Relaxed point defects in TlTm3V4O16 (P-4m2)

Each is one defect in a periodic cell, named by the atoms that it adds and removes. Nearby atoms may have rearranged, and its site needn't be the most stable one. Unless it was free, the lattice is the bulk crystal's, which may come from another functional.

Tm in place of one V atom (O64Tl4Tm13V15, charge -2), relaxed in r2SCAN:
96
Lattice="7.019 7.019 -6.2566 7.019 -7.019 -6.2566 -7.019 7.019 -6.2566" pbc="T T T"
O 7.018 5.63 -16.663
V 7.017 7.016 -15.66
O 5.705 3.51 -15.184
O 8.329 3.508 -15.185
O 5.659 7.061 -14.626
V 7.017 3.509 -14.094
Tm 3.515 7.024 -14.093
O 3.58 2.19 -13.686
O 10.454 2.19 -13.687
O 3.579 4.829 -13.686
O 3.554 9.215 -13.608
O 7.017 2.195 -12.982
O 7.019 4.822 -12.982
V 3.578 3.509 -12.584
V 10.457 3.509 -12.585
Tl 7.018 0.012 -12.487
Tl -0.001 7.026 -12.506
Tl 7.017 7.005 -12.487
Tl -0.001 14.029 -12.505
O 2.182 0.004 -12.075
O 11.854 0.004 -12.076
O 4.764 0.051 -12.087
O 9.272 0.052 -12.085
O 2.181 7.017 -12.076
O 4.763 6.964 -12.086
O 2.211 3.51 -11.614
O 4.843 3.509 -11.409
O 9.194 3.508 -11.407
O 2.19 10.527 -11.42
V 3.488 0.012 -10.957
V 10.549 0.012 -10.957
V 3.487 7.007 -10.957
Tm -0.001 3.51 -10.942
Tm 7.018 3.509 -10.929
Tm -0.002 10.528 -10.945
O -0.002 1.309 -10.496
O 7.017 1.318 -10.509
O 0.004 5.71 -10.496
O 7.018 5.7 -10.509
O -0.004 8.408 -10.407
O 7.018 -1.395 -10.112
O 3.527 -1.314 -9.876
O 10.51 -1.314 -9.876
O 3.511 1.316 -9.859
O 10.525 1.315 -9.858
O 3.507 5.703 -9.858
O 3.528 8.333 -9.877
Tm 3.457 3.509 -9.44
V -0.001 7.023 -9.404
Tm 3.506 10.528 -9.408
V 7.017 0.061 -9.312
V 7.018 6.957 -9.311
O -1.408 3.513 -9.227
O 1.403 3.507 -9.223
O 5.675 -3.511 -8.867
O 8.359 -3.509 -8.867
O 5.709 3.509 -8.894
O 8.323 3.508 -8.893
O 1.357 0.042 -8.37
O -1.361 6.973 -8.371
O 1.356 6.983 -8.368
O 5.644 0.135 -8.285
O 8.391 0.136 -8.285
O 5.644 6.882 -8.286
V 7.017 -3.51 -7.805
Tm 3.5 0.005 -7.836
Tm -0.005 3.508 -7.776
V 7.016 3.509 -7.802
Tm -3.504 7.013 -7.836
Tm 3.5 7.013 -7.836
O 3.433 -2.191 -7.43
O 3.464 2.196 -7.351
O -3.469 4.822 -7.351
O 3.463 4.822 -7.351
O 7.02 -4.834 -6.719
O 7.017 -2.186 -6.719
O 7.017 2.21 -6.669
O 7.017 4.807 -6.669
O -0.002 2.043 -6.326
V -3.503 3.509 -6.255
V 3.499 3.509 -6.255
O 0.001 4.974 -6.328
O 2.253 -0.051 -5.83
O 4.835 -0.007 -5.819
O 4.806 -3.511 -5.363
O 4.825 3.51 -5.164
O -2.219 3.51 -5.123
O 2.216 3.508 -5.121
V 3.529 -0.013 -4.701
Tm -0.001 3.509 -4.589
O 0.002 1.394 -3.854
O 3.504 -1.317 -3.603
O 3.491 1.313 -3.619
Tm 3.556 -3.51 -3.183
Tm 3.509 3.509 -3.151
O 1.371 -0.139 -2.026

Tm in place of one V atom (O64Tl4Tm13V15, charge -1, atomic moments summing to 0.8 μB), loosely relaxed in r2SCAN:
96
Lattice="7.019 7.019 -6.2566 7.019 -7.019 -6.2566 -7.019 7.019 -6.2566" pbc="T T T"
Tl 7.018 7.006 -18.756
O 7.018 5.647 -16.664
O 5.705 3.51 -15.194
O 8.328 3.508 -15.195
O 5.663 7.067 -14.613
V 7.017 3.509 -14.103
Tm 3.511 7.022 -14.093
O 3.578 2.193 -13.687
O 10.454 2.192 -13.69
O 3.577 4.826 -13.687
O 3.561 9.218 -13.622
O 7.017 2.203 -12.984
O 7.019 4.816 -12.984
V 3.573 3.509 -12.585
V 10.459 3.509 -12.588
Tl 7.018 0.037 -12.475
Tl -0.001 7.03 -12.5
Tl 7.018 6.982 -12.476
O 2.185 0.009 -12.072
O 4.774 0.046 -12.087
O 9.262 0.045 -12.085
O 11.852 0.01 -12.073
O 2.184 7.011 -12.073
O 4.773 6.969 -12.086
O 2.211 3.509 -11.603
O 4.84 3.509 -11.409
O 9.194 3.508 -11.409
O 2.195 10.527 -11.43
V 3.493 0.013 -10.958
V 10.544 0.012 -10.957
Tm -0.003 3.509 -10.992
V 3.492 7.006 -10.958
Tm 7.017 3.509 -10.934
Tm -0.002 10.528 -10.945
O 0 1.347 -10.459
O 7.017 1.325 -10.503
O 0.006 5.671 -10.458
O 7.018 5.693 -10.503
O -0.004 8.39 -10.407
O 7.018 -1.392 -10.122
O 3.528 -1.312 -9.878
O 10.509 -1.312 -9.877
O 3.506 1.32 -9.861
O 10.529 1.319 -9.86
O 3.502 5.699 -9.86
O 3.529 8.331 -9.879
V -0.001 0.005 -9.393
Tm 3.523 3.509 -9.448
Tm 10.511 3.509 -9.449
V -0.001 7.013 -9.392
Tm 3.503 10.528 -9.416
V 7.018 0.062 -9.312
V 7.018 6.955 -9.311
O -1.418 3.513 -9.229
O 1.411 3.508 -9.221
O 5.681 -3.511 -8.872
O 8.353 -3.51 -8.871
O 5.712 3.509 -8.894
O 8.32 3.508 -8.892
O 1.354 0.048 -8.356
O -1.356 6.967 -8.356
O 1.353 6.976 -8.354
O 5.648 0.135 -8.282
O 8.388 0.135 -8.282
O 5.647 6.883 -8.283
V 7.016 -3.51 -7.805
Tm 3.505 0.003 -7.837
V 7.016 3.508 -7.796
Tm -3.507 7.015 -7.837
Tm 3.505 7.015 -7.836
Tm -0.008 3.508 -7.746
O 3.434 -2.193 -7.432
O 3.457 2.2 -7.365
O -3.462 4.82 -7.365
O 3.456 4.819 -7.365
O 7.018 -4.832 -6.714
O 7.017 -2.188 -6.713
O 7.017 2.211 -6.666
O 7.017 4.806 -6.666
O -0.001 2.03 -6.325
V -3.498 3.51 -6.265
V 3.494 3.509 -6.264
O 0.002 4.988 -6.326
O 2.243 -0.045 -5.829
O 4.833 -0.013 -5.815
O 4.805 -3.511 -5.354
O 4.82 3.509 -5.174
O -2.204 3.511 -5.141
O 2.201 3.51 -5.138
V 3.525 -0.013 -4.701
Tm -0.001 3.508 -4.584
O 0.001 1.39 -3.863
O 3.51 -1.32 -3.604
O 3.49 1.312 -3.62
Tm 3.512 3.509 -3.158
O 1.369 -0.138 -2.024

V in place of one O atom (O63Tl4Tm12V17, charge +1), loosely relaxed in r2SCAN:
96
Lattice="7.019 7.019 -6.2566 7.019 -7.019 -6.2566 -7.019 7.019 -6.2566" pbc="T T T"
O 7.437 5.6 -16.673
V 7.003 6.956 -15.631
O 5.657 3.504 -15.167
O 8.292 3.405 -15.066
O 5.54 6.796 -14.816
Tm 3.414 7.04 -14.147
V 6.953 3.477 -14.026
O 3.387 9.318 -13.727
O 3.39 2.19 -13.625
O 10.58 2.184 -13.613
O 3.47 4.827 -13.59
O 6.931 2.179 -12.9
O 6.958 4.782 -12.916
O 0.386 11.728 -12.82
Tl 0.667 0.415 -12.576
V 3.442 3.502 -12.505
V 10.474 3.518 -12.542
Tl 7.026 7.007 -12.453
V 3.461 10.498 -12.46
Tl 0.062 7.055 -12.436
O 9.271 0.03 -12.19
O 4.835 7.039 -12.211
O 4.852 0.193 -12.123
O 11.853 -0.116 -11.971
O 2.267 7.075 -12.048
O 4.739 3.43 -11.369
O 2.108 3.522 -11.439
O 9.161 3.492 -11.439
O 2.128 10.376 -11.248
V 10.503 -0.051 -10.976
V 3.618 7.002 -10.983
Tm -0.087 3.507 -10.921
Tm 6.948 3.531 -10.914
Tm -0.114 10.443 -10.86
V 3.913 0.051 -10.694
O 7.185 -1.314 -10.524
O 7.011 1.366 -10.389
O 0.104 5.624 -10.429
O 7.025 5.67 -10.449
O 0.012 8.323 -10.448
O -0.009 1.363 -10.286
O 3.211 -1.566 -10.212
O 3.154 1.329 -9.895
O 10.472 1.282 -9.875
O 3.657 5.676 -9.911
O 3.717 8.281 -9.852
O 10.331 -1.338 -9.836
V 6.866 -0.032 -9.463
Tm 10.475 3.433 -9.484
Tm 10.472 -3.494 -9.377
Tm 3.464 3.523 -9.375
V 0.168 6.973 -9.393
Tm 3.477 10.415 -9.341
O 5.662 -3.355 -8.985
O 5.144 -0.182 -9.047
O 8.282 -3.506 -8.894
O 1.265 3.523 -8.907
O 8.304 3.465 -8.926
O -1.396 3.557 -8.898
O 5.687 3.658 -8.829
O 1.57 7.032 -8.458
O -1.159 6.945 -8.296
O 8.083 0.008 -8.236
O 5.93 7.005 -8.205
O 1.212 0.003 -8.124
Tm -3.292 7.08 -7.9
V 6.937 -3.377 -7.843
V -0.055 3.508 -7.824
V 7.045 3.521 -7.778
Tm 3.729 6.994 -7.803
Tm 3.352 0.022 -7.699
O 3.42 -2.205 -7.424
O 3.551 2.196 -7.382
O 3.424 4.808 -7.376
O -3.782 5.124 -6.943
O 6.796 -4.635 -6.69
O 6.924 -2.079 -6.73
O -0.058 2.201 -6.719
O 6.855 2.178 -6.714
O -0.022 4.799 -6.683
V 3.48 3.509 -6.265
Tl 0.103 7.007 -6.314
O 4.84 -0.066 -5.941
O 2.266 0.015 -5.669
V -4.987 5.365 -5.401
O 4.746 -3.455 -5.16
O -2.216 3.458 -5.175
O 4.789 3.613 -5.169
O 2.183 3.415 -5.148
V 3.65 -0.031 -4.665
Tm -0.015 3.503 -4.702
O -0.097 1.374 -4.207
O 3.805 1.324 -3.642
O 3.69 -1.33 -3.538
V 0.11 0.026 -3.158
O 1.621 0.119 -2.384

V in place of one O atom (O63Tl4Tm12V17, charge +3, atomic moments summing to 1.8 μB), loosely relaxed in r2SCAN:
96
Lattice="7.019 7.019 -6.2566 7.019 -7.019 -6.2566 -7.019 7.019 -6.2566" pbc="T T T"
O 7.377 5.536 -16.648
V 7.039 6.957 -15.606
O 5.637 3.455 -15.157
O 8.268 3.366 -15.113
O 5.604 6.809 -14.755
Tm 3.486 7 -14.127
V 6.952 3.442 -14.039
O 3.501 9.326 -13.709
O 3.378 2.178 -13.603
O 10.573 2.227 -13.645
O 3.448 4.811 -13.601
O 6.968 4.768 -12.958
O 6.937 2.151 -12.891
Tl 0.412 0.415 -12.603
V 10.464 3.556 -12.574
V 3.429 3.497 -12.497
Tl 7.031 6.997 -12.463
V 3.459 10.49 -12.487
Tl 0.093 7.033 -12.413
O 9.328 0.063 -12.167
O 4.845 7.039 -12.187
O 2.282 7.104 -12.055
O 11.915 -0.056 -11.992
O 4.801 0.141 -12.033
O 9.163 3.503 -11.455
O 4.738 3.45 -11.383
O 2.107 3.525 -11.409
O 2.117 10.389 -11.34
V 10.576 -0.029 -10.972
V 3.617 7.036 -10.971
Tm -0.093 3.514 -10.919
Tm 6.947 3.539 -10.946
Tm -0.212 10.35 -10.848
O 7.26 -1.302 -10.536
V 4.201 -0.008 -10.46
O 7.065 5.659 -10.48
O 3.129 -1.368 -10.352
O 7.06 1.361 -10.388
O 0.087 5.611 -10.411
O 0.017 8.277 -10.438
O 0.005 1.363 -10.249
O 3.303 1.289 -9.925
O 10.538 1.284 -9.851
O 3.645 5.715 -9.893
O 3.692 8.333 -9.855
O 10.417 -1.33 -9.849
V 7.027 -0.026 -9.46
Tm 10.486 3.438 -9.537
Tm 10.445 -3.492 -9.373
Tm 3.447 3.56 -9.39
V 0.134 6.941 -9.358
Tm 3.451 10.459 -9.359
O 5.638 -3.268 -9.033
O 5.264 -0.193 -8.971
O 8.252 -3.503 -8.905
O 8.314 3.397 -8.9
O -1.398 3.548 -8.919
O 1.264 3.52 -8.886
O 5.684 3.594 -8.886
O 1.544 7 -8.426
O 5.903 6.995 -8.261
O 8.218 0.021 -8.249
O -1.182 6.939 -8.244
O 1.268 0.01 -8.139
V 6.901 -3.328 -7.871
Tm -3.325 7.097 -7.871
V 7.009 3.433 -7.817
V -0.068 3.5 -7.828
Tm 3.722 7.019 -7.812
Tm 3.364 0.062 -7.59
O 3.404 -2.178 -7.482
O 3.531 2.227 -7.406
O 3.431 4.836 -7.373
O -3.889 5.097 -6.888
O 6.722 -4.571 -6.714
O 6.943 -2.036 -6.747
O 6.811 2.099 -6.743
O -0.073 2.186 -6.726
O -0.06 4.797 -6.68
O 7.281 4.649 -6.59
V 3.457 3.528 -6.275
Tl 0.183 6.99 -6.347
O 4.848 -0.068 -5.881
O 2.274 0.018 -5.642
V -5.305 5.344 -5.501
O 4.736 -3.407 -5.193
O 2.162 3.435 -5.157
O -2.239 3.485 -5.2
O 4.754 3.593 -5.161
Tm -0.007 3.483 -4.718
V 3.651 -0.036 -4.615
O -0.083 1.369 -4.216
O 3.8 1.319 -3.599
O 3.683 -1.328 -3.483
V 0.122 0.012 -3.181
O 1.603 0.103 -2.355

V in place of one O atom (O63Tl4Tm12V17, charge +5, atomic moments summing to 1.7 μB), loosely relaxed in r2SCAN:
96
Lattice="7.019 7.019 -6.2566 7.019 -7.019 -6.2566 -7.019 7.019 -6.2566" pbc="T T T"
V 6.982 7.037 -15.59
Tm 10.57 3.464 -15.45
O 8.299 3.665 -15.331
O 5.712 3.567 -15.199
O 5.576 6.854 -14.719
V 7.049 3.58 -14.118
Tm 3.432 6.969 -14.054
O 3.362 2.199 -13.641
O 3.536 4.807 -13.607
O 3.66 9.211 -13.609
O 10.433 2.172 -13.545
V 1.663 12.189 -13.278
O 7.098 2.248 -13.055
O 7.007 4.829 -12.938
V 3.454 3.503 -12.51
Tl 0.034 6.958 -12.496
Tl 6.924 -0.016 -12.425
V 10.469 3.477 -12.427
Tl 13.699 0.299 -12.288
O 9.074 -0.024 -12.11
O 4.875 7.058 -12.09
O 11.638 -0.085 -12.006
O 4.656 0.064 -12.048
O 2.255 7.007 -12.024
O 1.918 -0.464 -11.912
O 2.03 10.753 -11.865
O 4.778 3.4 -11.437
O 2.18 3.598 -11.364
O 9.192 3.546 -11.258
Tm 6.94 3.477 -11.071
V 3.385 -0.098 -10.905
V 10.3 -0.012 -10.904
Tm 0.001 3.581 -10.891
V 3.587 7.018 -10.928
Tm -0.113 10.371 -10.88
O 7.041 1.378 -10.451
O 0.108 8.343 -10.477
O 6.946 -1.359 -10.369
O -0.085 5.675 -10.423
O -0.03 1.421 -10.293
O 6.933 5.62 -10.329
O 3.246 1.244 -9.896
O 3.671 5.696 -9.853
O 3.584 -1.373 -9.813
O 10.317 -1.312 -9.814
O 10.361 1.304 -9.819
O 3.548 8.338 -9.83
Tm 10.489 -3.493 -9.395
V 6.959 0.029 -9.365
Tm -3.449 3.483 -9.416
Tm 3.436 3.496 -9.398
V 0.102 7.002 -9.385
V 7.088 6.934 -9.297
O 5.704 3.434 -8.997
O 8.323 -3.423 -8.913
O -1.332 3.52 -8.864
O 1.284 3.549 -8.86
O 5.72 -3.615 -8.845
O 1.484 6.887 -8.468
O 5.571 0.09 -8.41
O 8.414 3.778 -8.385
O 1.296 -0.171 -8.317
O 8.267 0.05 -8.224
O 5.787 7.05 -8.2
O -1.161 7.086 -8.196
Tm -3.243 7.189 -7.95
V 7.047 -3.489 -7.792
Tm 3.485 -0.023 -7.795
V -0.023 3.491 -7.76
Tm 3.525 6.973 -7.82
V 6.797 3.474 -7.738
O 3.49 2.178 -7.38
O 3.533 4.781 -7.379
O 3.495 -2.241 -7.283
O -3.45 4.896 -7.293
O 6.942 -2.199 -6.675
O 6.794 2.168 -6.704
O 7.201 -4.767 -6.63
O -0.034 2.17 -6.637
O -0.098 4.777 -6.622
O 6.861 4.846 -6.527
V 3.474 3.482 -6.265
Tl 0.02 0.002 -6.205
V -3.383 3.451 -6.247
O 2.207 -0.051 -5.782
O 4.837 -0.001 -5.848
O 2.169 3.49 -5.156
O 4.8 -3.618 -5.116
O 4.787 3.521 -5.139
O -2.261 3.407 -5.006
V 3.555 -0.021 -4.714
Tm 0.02 3.506 -4.624
O 0.193 1.286 -3.999
O 3.632 -1.299 -3.572
O 3.578 1.312 -3.619
O 1.499 -0.473 -1.917

V in place of one O atom (O63Tl4Tm12V17, charge +7), loosely relaxed in r2SCAN:
96
Lattice="7.019 7.019 -6.2566 7.019 -7.019 -6.2566 -7.019 7.019 -6.2566" pbc="T T T"
O 7.047 5.819 -16.851
O 5.698 3.601 -15.175
O 8.332 3.639 -15.218
O 5.639 7.098 -14.756
Tm 3.391 7.054 -14.221
V 7.032 3.568 -14.112
O 10.439 2.238 -13.651
O 3.425 4.655 -13.721
O 3.704 9.104 -13.535
O 7.094 2.222 -13.033
O 7.027 4.85 -12.936
O 0.381 2.084 -12.746
Tl 6.994 6.988 -12.522
V 3.561 10.447 -12.48
O 2.368 0.376 -12.264
O 4.628 6.433 -12.227
O 9.28 -0.064 -12.129
O 11.868 0.179 -12.064
V 3.747 4.586 -12.082
O 2.161 7.247 -12.108
O 4.876 -0.179 -12.031
O 4.888 3.501 -11.651
O 2.273 3.459 -11.539
V 1.857 1.733 -11.427
O 9.278 3.625 -11.425
O 2.234 10.341 -11.419
V 10.535 0.039 -10.975
Tm 7.155 3.409 -11.005
V 3.435 7.06 -11.037
Tm 0.044 10.574 -10.967
Tm -0.18 3.779 -10.844
O 7.204 1.174 -10.624
O -0.011 5.852 -10.558
V 4.136 -0.03 -10.526
O 7.044 5.514 -10.404
O -0.016 8.495 -10.363
O 7.11 -1.495 -10.333
O 0.476 1.522 -10.34
O 3.272 5.464 -10.337
O 3.248 -1.329 -10.051
O 3.173 1.479 -10.12
O 10.526 -1.271 -9.88
O 3.663 8.239 -9.863
O 10.369 1.31 -9.843
V 6.987 -0.073 -9.499
V 0.038 0 -9.392
Tm 10.526 3.484 -9.385
V 7.022 6.895 -9.449
V 0.039 7.135 -9.384
Tm 3.509 10.481 -9.39
Tm 3.523 3.526 -9.192
O 5.203 0.082 -9.053
O 5.723 3.362 -9.056
O 8.405 -3.623 -8.887
O 8.341 3.271 -8.938
O -1.307 3.574 -8.904
O 1.3 3.661 -8.926
O 5.794 -3.771 -8.788
O 1.47 7.025 -8.466
O 5.618 6.845 -8.438
O 1.303 -0.168 -8.279
O -1.277 7.044 -8.268
O 8.137 -0.027 -8.233
V 7 3.355 -7.897
V 7.135 -3.641 -7.771
V 0.015 3.536 -7.797
Tm -3.426 6.77 -7.841
Tm 3.54 7.098 -7.763
Tm 3.374 -0.026 -7.574
O 3.639 -2.187 -7.44
O 3.498 2.215 -7.389
O -3.591 4.702 -7.39
O 3.574 4.84 -7.403
O 0.041 2.162 -6.753
O 7.083 4.669 -6.761
O 7.021 -2.268 -6.743
O 6.88 2.102 -6.737
O 0.008 4.796 -6.627
Tl 6.876 6.778 -6.513
Tl 0.117 7.006 -6.402
V 3.538 -3.477 -6.293
V 3.527 3.534 -6.26
Tl 6.964 -0.01 -6.237
O 4.794 0.068 -5.84
O 2.228 0.049 -5.654
O 4.831 -3.617 -5.168
O 2.228 3.504 -5.158
O 4.836 3.53 -5.175
O -2.183 3.551 -5.066
Tm 0.019 3.373 -4.681
V 3.571 0.071 -4.589
O -0.14 1.181 -4.324
O 3.628 -1.317 -3.602
O 3.578 1.3 -3.373
Tm 3.558 3.557 -3.256
O 1.352 -0.05 -2.104

V in place of one O atom (O63Tl4Tm12V17, charge +2, atomic moments summing to 0.9 μB), loosely relaxed in r2SCAN:
96
Lattice="7.019 7.019 -6.2566 7.019 -7.019 -6.2566 -7.019 7.019 -6.2566" pbc="T T T"
O 7.369 5.554 -16.664
V 7.038 6.943 -15.62
O 5.637 3.465 -15.16
O 8.272 3.375 -15.093
O 5.6 6.804 -14.764
Tm 3.487 7.031 -14.132
V 6.945 3.458 -14.036
O 3.455 9.3 -13.747
O 3.377 2.177 -13.6
O 10.572 2.224 -13.639
O 3.447 4.817 -13.595
O 6.927 2.172 -12.888
O 6.96 4.78 -12.947
Tl 0.472 0.423 -12.601
V 10.468 3.557 -12.574
V 3.425 3.5 -12.498
Tl 7.024 6.998 -12.473
V 3.497 10.468 -12.485
Tl 0.088 7.036 -12.413
O 9.327 0.058 -12.175
O 4.839 7.047 -12.187
O 11.909 -0.071 -11.997
O 4.808 0.147 -12.035
O 2.276 7.092 -12.042
O 9.162 3.506 -11.458
O 2.104 3.521 -11.406
O 4.737 3.454 -11.385
O 2.105 10.382 -11.305
V 10.574 -0.036 -10.977
V 3.614 7.034 -10.968
Tm -0.097 3.505 -10.914
Tm 6.946 3.538 -10.942
Tm -0.166 10.377 -10.845
O 7.262 -1.31 -10.526
V 4.202 -0.007 -10.462
O 7.052 5.662 -10.483
O 3.115 -1.348 -10.361
O 7.048 1.353 -10.385
O 0.088 5.608 -10.404
O 0.003 8.282 -10.442
O 0.014 1.358 -10.26
O 3.321 1.299 -9.901
O 10.54 1.29 -9.879
O 3.647 5.709 -9.895
O 10.41 -1.333 -9.847
O 3.691 8.325 -9.845
V 7.024 -0.035 -9.453
Tm 10.475 3.435 -9.505
Tm 10.45 -3.492 -9.37
Tm 3.447 3.555 -9.39
V 0.133 6.948 -9.363
Tm 3.448 10.459 -9.383
O 5.639 -3.287 -8.991
O 5.265 -0.219 -8.969
O 8.258 -3.509 -8.901
O 8.294 3.406 -8.928
O -1.394 3.546 -8.917
O 1.265 3.514 -8.883
O 5.67 3.597 -8.887
O 1.542 7.012 -8.427
O -1.187 6.941 -8.253
O 5.905 6.996 -8.257
O 8.222 0.014 -8.248
O 1.264 -0.004 -8.137
V 6.914 -3.337 -7.855
Tm -3.327 7.079 -7.866
V 7.003 3.435 -7.822
V -0.067 3.495 -7.823
Tm 3.725 7.022 -7.814
Tm 3.359 0.061 -7.6
O 3.403 -2.177 -7.482
O 3.53 2.227 -7.395
O 3.43 4.836 -7.374
O -3.881 5.121 -6.931
O 6.801 2.09 -6.763
O 6.738 -4.578 -6.697
O 6.949 -2.035 -6.739
O -0.078 2.184 -6.718
O -0.055 4.788 -6.679
O 7.275 4.64 -6.599
V 3.463 3.532 -6.268
Tl 0.168 6.997 -6.342
O 4.842 -0.068 -5.887
O 2.272 0.023 -5.645
V -5.236 5.29 -5.547
O 4.736 -3.408 -5.188
O 2.166 3.438 -5.154
O 4.767 3.596 -5.164
O -2.227 3.537 -5.127
Tm -0.027 3.485 -4.705
V 3.649 -0.032 -4.618
O -0.102 1.37 -4.22
O 3.802 1.323 -3.602
O 3.684 -1.332 -3.497
V 0.114 0.016 -3.184
O 1.608 0.116 -2.386

V in place of one O atom (O63Tl4Tm12V17, charge +4, atomic moments summing to 0.9 μB), loosely relaxed in r2SCAN:
96
Lattice="7.019 7.019 -6.2566 7.019 -7.019 -6.2566 -7.019 7.019 -6.2566" pbc="T T T"
O 7.421 5.546 -16.635
O 5.645 3.461 -15.161
O 8.272 3.374 -15.147
O 5.616 6.854 -14.758
Tm 3.475 7.002 -14.126
V 6.969 3.45 -14.05
O 10.578 2.231 -13.652
O 3.537 9.357 -13.717
O 3.385 2.185 -13.599
O 3.457 4.819 -13.606
O 6.985 4.779 -12.97
O 6.955 2.156 -12.907
Tl 0.3 0.339 -12.633
V 10.469 3.563 -12.582
V 3.441 3.507 -12.497
V 3.467 10.522 -12.507
Tl 0.098 7.006 -12.418
Tl 7.035 6.999 -12.436
O 9.344 0.067 -12.161
O 4.847 7.038 -12.189
O 2.283 7.117 -12.071
O 11.939 -0.06 -11.992
O 4.789 0.143 -12.024
V 1.648 12.342 -11.655
O 9.171 3.504 -11.46
O 2.122 3.539 -11.405
O 4.75 3.458 -11.38
O 2.085 10.422 -11.402
V 10.591 -0.028 -10.969
Tm 6.954 3.532 -10.954
V 3.614 7.041 -10.979
Tm -0.079 3.524 -10.934
Tm -0.25 10.29 -10.855
O 7.275 -1.309 -10.54
V 4.189 -0.011 -10.462
O 7.1 5.652 -10.463
O 3.069 -1.364 -10.367
O 7.042 1.351 -10.397
O 0.094 5.61 -10.416
O 0.012 8.254 -10.441
O 0.028 1.379 -10.267
O 3.3 1.289 -9.939
O 10.543 1.283 -9.851
O 3.637 5.726 -9.895
O 3.679 8.344 -9.869
O 10.429 -1.324 -9.845
Tm 10.495 3.439 -9.559
V 7.024 -0.037 -9.468
Tm 10.448 -3.488 -9.371
Tm 3.447 3.572 -9.395
V 0.127 6.928 -9.35
V 0.034 -0.004 -9.323
Tm 3.465 10.455 -9.348
O 5.649 -3.296 -9.027
O 5.25 -0.219 -8.989
O 8.259 -3.513 -8.911
O 8.321 3.374 -8.888
O -1.391 3.549 -8.931
O 1.266 3.518 -8.885
O 5.696 3.6 -8.881
O 1.536 6.996 -8.418
O 8.21 0.021 -8.252
O 5.882 6.973 -8.269
O -1.19 6.924 -8.238
O 1.28 0.049 -8.14
V 6.917 -3.365 -7.872
Tm -3.331 7.109 -7.863
V 7.013 3.423 -7.815
V -0.068 3.5 -7.831
Tm 3.702 7.021 -7.82
Tm 3.388 0.07 -7.57
O 3.403 -2.173 -7.494
O 3.538 2.233 -7.414
O 3.424 4.84 -7.375
O 6.953 -2.072 -6.751
O -3.946 5.129 -6.842
O 6.764 -4.618 -6.706
O 6.796 2.088 -6.747
O -0.083 2.183 -6.728
O -0.068 4.797 -6.68
O 7.293 4.635 -6.561
V 3.449 3.532 -6.281
Tl 0.195 6.989 -6.349
O 4.857 -0.076 -5.869
O 2.277 0.019 -5.638
O 4.745 -3.403 -5.208
O 2.158 3.433 -5.162
O -2.253 3.516 -5.195
O 4.744 3.603 -5.16
Tm -0.006 3.481 -4.723
V 3.652 -0.038 -4.607
O -0.075 1.362 -4.206
O 3.792 1.317 -3.592
O 3.663 -1.324 -3.467
V 0.125 0.007 -3.171
O 1.579 0.115 -2.29

V in place of one O atom (O63Tl4Tm12V17, charge +6, atomic moments summing to 0.9 μB), loosely relaxed in r2SCAN:
96
Lattice="7.019 7.019 -6.2566 7.019 -7.019 -6.2566 -7.019 7.019 -6.2566" pbc="T T T"
O 7.042 5.823 -16.859
O 5.698 3.601 -15.18
O 8.334 3.63 -15.214
O 5.638 7.119 -14.755
Tm 3.418 7.041 -14.212
V 7.03 3.566 -14.111
O 10.445 2.239 -13.652
O 3.431 4.673 -13.712
O 3.683 9.11 -13.544
O 7.084 2.219 -13.034
O 7.027 4.841 -12.933
O 0.321 2.106 -12.76
Tl 6.989 6.989 -12.535
V 3.552 10.45 -12.487
O 2.345 0.269 -12.272
O 4.647 6.461 -12.223
O 9.271 -0.057 -12.138
O 11.853 0.169 -12.067
V 3.689 4.55 -12.053
O 2.173 7.217 -12.102
O 4.88 -0.122 -12.046
O 4.885 3.514 -11.642
V 1.872 1.684 -11.48
O 2.28 3.491 -11.496
O 9.262 3.618 -11.43
O 2.229 10.35 -11.419
V 10.525 0.043 -10.98
Tm 7.136 3.414 -11.002
V 3.46 7.055 -11.035
Tm 0.039 10.582 -10.963
Tm -0.171 3.734 -10.858
O 7.208 1.183 -10.616
O 0.006 5.827 -10.556
V 4.157 -0.028 -10.514
O 7.035 5.516 -10.402
O -0.015 8.488 -10.368
O 7.127 -1.492 -10.344
O 0.41 1.518 -10.334
O 3.317 5.479 -10.297
O 3.217 1.426 -10.063
O 3.289 -1.346 -10.031
O 10.52 -1.269 -9.884
O 3.681 8.245 -9.864
O 10.371 1.314 -9.847
V 7.005 -0.073 -9.497
V 0.041 0.031 -9.403
Tm 10.523 3.489 -9.392
V 7.029 6.9 -9.447
V 0.046 7.12 -9.396
Tm 3.515 10.484 -9.392
Tm 3.506 3.494 -9.205
O 5.24 0.063 -9.031
O 5.715 3.359 -9.047
O 8.405 -3.631 -8.881
O 8.337 3.281 -8.939
O -1.315 3.577 -8.909
O 1.297 3.661 -8.912
O 5.787 -3.754 -8.812
O 1.473 7.029 -8.468
O 5.645 6.863 -8.402
O 1.294 -0.176 -8.268
O -1.273 7.025 -8.285
O 8.159 -0.028 -8.236
V 6.997 3.356 -7.895
V 7.121 -3.635 -7.774
V 0.003 3.537 -7.799
Tm -3.425 6.773 -7.842
Tm 3.55 7.093 -7.77
Tm 3.364 -0.012 -7.605
O 3.626 -2.18 -7.433
O 3.498 2.218 -7.371
O -3.586 4.703 -7.399
O 3.568 4.84 -7.409
O 7.075 4.672 -6.768
O 7.002 -2.258 -6.749
O 6.887 2.099 -6.734
O 0.035 2.169 -6.747
O -0.002 4.798 -6.629
Tl 6.899 6.792 -6.477
Tl 0.105 7.006 -6.402
V 3.527 -3.473 -6.294
V 3.524 3.546 -6.258
Tl 6.973 -0.018 -6.236
O 4.796 0.067 -5.851
O 2.228 0.061 -5.662
O 4.817 -3.599 -5.165
O 2.225 3.517 -5.154
O 4.835 3.544 -5.173
O -2.184 3.542 -5.084
Tm 0.016 3.374 -4.679
V 3.574 0.076 -4.6
O -0.137 1.184 -4.324
O 3.625 -1.313 -3.616
O 3.592 1.31 -3.385
Tm 3.553 3.568 -3.248
O 1.374 -0.046 -2.141
